Relaxed surfaces of CsAg (Fm-3m)

Miller indices refer to the conventional cell with roughly a = 7.5 Å. A slab's termination, or an adsorbate's site, needn't be the most stable one. Unless it was free, the lattice is the bulk crystal's, which may come from another functional.

A (210) slab (18 Ag and 18 Cs atoms), relaxed in r2SCAN+rVV10:
36
Lattice="7.4494 0 0 0 16.6573 0 0 0 31.3715" pbc="T T F"
Ag 3.725 0.122 8.202
Cs 0 0.151 8.159
Ag 0 3.384 9.84
Cs 3.725 3.44 9.75
Cs 0 11.648 9.914
Ag 3.725 11.638 9.937
Ag 0 15.015 11.426
Cs 3.725 15.01 11.437
Cs 0 6.605 11.604
Ag 3.725 6.591 11.648
Cs 0 1.7 13.129
Ag 3.725 1.733 13.072
Cs 3.725 9.95 13.202
Ag 0 9.961 13.206
Cs 0 13.338 14.797
Ag 3.725 13.329 14.795
Ag 0 4.978 14.931
Cs 3.725 4.958 14.958
Ag 0 0.019 16.441
Cs 3.725 0.039 16.413
Cs 0 8.316 16.575
Ag 3.725 8.326 16.576
Cs 0 3.297 18.242
Ag 0 11.693 18.165
Cs 3.725 11.705 18.17
Ag 3.725 3.264 18.3
Ag 3.725 15.063 19.723
Cs 0 15.05 19.767
Ag 0 6.639 19.946
Cs 3.725 6.645 19.935
Ag 3.725 10.017 21.435
Ag 0 1.613 21.532
Cs 0 10.006 21.458
Cs 3.725 1.557 21.621
Cs 0 4.846 23.213
Ag 3.725 4.876 23.169

A (110) slab (6 Ag and 6 Cs atoms), relaxed in r2SCAN+rVV10:
12
Lattice="5.2675 0 0 0 7.4494 0 0 0 29.5487" pbc="T T F"
Cs 0 0 8.219
Ag 0 3.725 8.235
Ag 2.634 0 10.799
Cs 2.634 3.725 10.8
Cs 0 0 13.458
Ag 0 3.725 13.466
Ag 2.634 0 16.083
Cs 2.634 3.725 16.091
Cs 0 0 18.749
Ag 0 3.725 18.749
Ag 2.634 0 21.314
Cs 2.634 3.725 21.329

A (311) slab (14 Ag and 14 Cs atoms), relaxed in r2SCAN+rVV10:
28
Lattice="9.1236 0 0 3.0412 10.0865 0 0 0 32.1025" pbc="T T F"
Cs 0.327 0.205 8.34
Ag 4.504 7.075 9.312
Ag 3.375 1.627 9.389
Cs 5.908 3.9 10.484
Cs 7.694 8.52 10.463
Ag 7.542 0.61 11.409
Ag 9.089 5.354 11.635
Cs 2.955 7.354 12.644
Cs 1.591 2.262 12.66
Ag 6.089 9.112 13.75
Ag 4.52 4.183 13.902
Cs 6.098 0.927 14.849
Cs 7.597 5.95 14.985
Ag 9.124 2.751 16.051
Ag 10.644 7.794 16.051
Cs 4.568 9.638 17.117
Cs 3.026 4.575 17.254
Ag 4.603 1.318 18.201
Ag 6.075 6.476 18.353
Cs 7.533 3.24 19.442
Cs 9.21 8.234 19.458
Ag 9.158 0.147 20.467
Ag 1.581 4.892 20.693
Cs 3.216 1.601 21.619
Cs 4.471 7.068 21.639
Ag 5.748 3.875 22.714
Ag 7.661 8.513 22.79
Cs 8.796 5.297 23.763

A (100) slab (6 Ag and 6 Cs atoms), relaxed in r2SCAN+rVV10 with the first 4 atoms held:
12
Lattice="5.2675 0 0 0 5.2675 0 0 0 35.0034" pbc="T T F"
Cs 0 0 15.639
Ag 2.634 2.634 15.639
Ag 0 0 19.364
Cs 2.634 2.634 19.364
Cs 0 0 8.146
Ag 2.634 2.634 8.246
Ag 0 0 11.881
Cs 2.634 2.634 11.938
Cs 0 0 23.065
Ag 2.634 2.634 23.122
Ag 0 0 26.757
Cs 2.634 2.634 26.857
